Mg3Ag2Te4 (P-43m)

The formula and the starting structure were drawn at random, so another structure may well be more stable.

How was it computed?
Structure relaxed by PBEsol in the program VASP. Also run on that structure: the hybrid HSE06@PBE (GPAW). Relaxed separately: the machine-learned potential PET-OMat-S and LAK (VASP).

Computing times, on virtual CPUs of a shared server
Method | k-points | One run
PBEsol (VASP) | 4×4×4 | not given
LAK (VASP) | 4×4×4 | not given
HSE06@PBE (GPAW) | 2×2×2 | 66 s on 2 CPUs
PET-OMat-S | n/a | under 1 s on 1 CPU
One run is the wall time to compute the 9-atom cell from scratch, at fixed geometry with those k-points, plus any analysis of its bands, orbitals and charges, which differs between methods.

Spin-orbit coupling is left out of the properties listed below, though the crystal holds Te.

Where are the atoms?
The crystal is cubic (P-43m). Its primitive cell in POSCAR format:
Mg3Ag2Te4
1.0
-6.4788 0 0
0 0 6.4788
0 6.4788 0
Mg Ag Te
3 2 4
Direct
0.5 0 0
0 0.5 0
0 0 0.5
0 0 0
0.5 0.5 0.5
0.2536 0.2536 0.7464
0.7464 0.7464 0.7464
0.2536 0.7464 0.2536
0.7464 0.2536 0.2536

What does the calculation predict?
Property | PBEsol | HSE06@PBE | PET-OMat-S | LAK
Band gap (eV) | 0.82 | 1.72 | n/a | 1.57
Formation energy (eV/atom) | −0.528 | n/a | −0.593 | n/a
Volume per atom (Å³) | 30.22 | n/a | 31.71 | 32.55
Bulk modulus (GPa) | 41 | n/a | 38 | 37
Harmonic-mean electron mass (m_e) | 0.088 | n/a | n/a | n/a
Harmonic-mean hole mass (m_e) | 0.20 | n/a | n/a | n/a
Shear modulus (GPa) | 11 | n/a | 7 | 16
Debye temperature from elasticity (K) | 159 | n/a | 134 | 194

In PBEsol the gap is direct; the valence edge is mainly Te p and Ag d; the conduction edge is mainly Ag s and Te s.

What is known of its stability?
At 0 K, PBEsol finds a vibration that is very soft or unstable, though PBEsol in the program GPAW finds no imaginary vibration at the zone centre.